Relaxed structures from a DFT study of the aqueous cleavage of the Si-O bond of Si(CH3)3-OSi(OH)3 (a cluster model of a silylated oxide or low-k film) by water (helped by H2SO4); 3 further explicit waters, its parts already together

They can include metastable forms and fragments. Learned potentials proposed many of the starting structures.

The reactants' complex (3 C, 22 H, 12 O, 1 S and 2 Si atoms, singlet), relaxed in B3LYP-D4 in a continuum of water:
40
pbc="F F F"
C 0.044 -1.068 -3.217
Si -0.417 0.623 -2.6
C -2.231 0.743 -2.203
C 0.13 1.968 -3.762
O 0.448 0.847 -1.145
Si 0.234 1.761 0.199
O 1.628 1.835 1.037
O -0.257 3.274 -0.159
O -0.965 1.042 1.05
O -0.925 1.145 3.656
O 2.578 -0.78 -0.918
S 2.315 -1.722 0.337
O 1.051 -2.424 0.078
O 2.202 -0.82 1.495
O 3.468 -2.589 0.373
O -1.317 -1.517 0.726
O 0.702 -1.056 3.802
O -1.565 -2.345 3.093
H -0.222 -1.844 -2.482
H -0.498 -1.281 -4.153
H 1.124 -1.143 -3.424
H -2.533 -0.037 -1.486
H -2.488 1.725 -1.776
H -2.824 0.609 -3.123
H -0.105 2.963 -3.35
H 1.217 1.915 -3.939
H -0.381 1.87 -4.734
H 1.996 0.966 1.313
H 0.33 3.864 -0.657
H -0.979 1.155 2.055
H -0.413 -1.858 0.434
H -0.509 1.945 4.013
H 1.808 -0.156 -1.058
H 1.284 -1.036 3.008
H -1.227 -0.51 0.816
H -0.72 -1.987 3.472
H 1.272 -1.285 4.551
H -1.468 -1.894 1.69
H -0.285 0.413 3.831
H -1.5 -3.31 3.159

The products' complex (3 C, 22 H, 12 O, 1 S and 2 Si atoms, singlet), relaxed in B3LYP-D4 in a continuum of water:
40
pbc="F F F"
C 0.097 -3.233 -0.072
Si 0.684 -2.109 -1.437
C 2.49 -2.36 -1.809
C -0.391 -2.217 -2.949
O -0.219 -0.501 2.533
Si -1.736 -0.175 2.046
O -2.704 -1.388 2.555
O -2.364 1.204 2.686
O -1.801 0.094 0.434
O 0.351 1.872 -1.875
O 1.538 2.858 2.217
S 2.346 2.051 1.143
O 2.111 2.706 -0.156
O 3.723 2.118 1.581
O 1.805 0.676 1.142
O -0.893 3.38 1.727
O 0.476 -0.509 -0.895
O -1.848 2.538 -0.775
H 0.678 -3.067 0.85
H -0.966 -3.054 0.156
H 0.21 -4.29 -0.361
H 2.835 -1.662 -2.589
H 3.103 -2.2 -0.907
H 2.672 -3.389 -2.164
H -0.358 -3.232 -3.377
H -0.056 -1.508 -3.724
H -1.44 -1.986 -2.7
H -2.422 -2.304 2.408
H -2.598 1.222 3.627
H -1.016 -0.182 -0.108
H -0.561 2.201 -1.527
H 1.045 2.25 -1.237
H 0.545 3.038 1.959
H 0.536 -0.025 2.114
H -1.444 2.706 2.184
H -1.168 3.3 0.788
H 0.363 0.875 -1.675
H 1.068 -0.182 -0.173
H -2.624 2.814 -1.287
H -2.069 1.673 -0.351
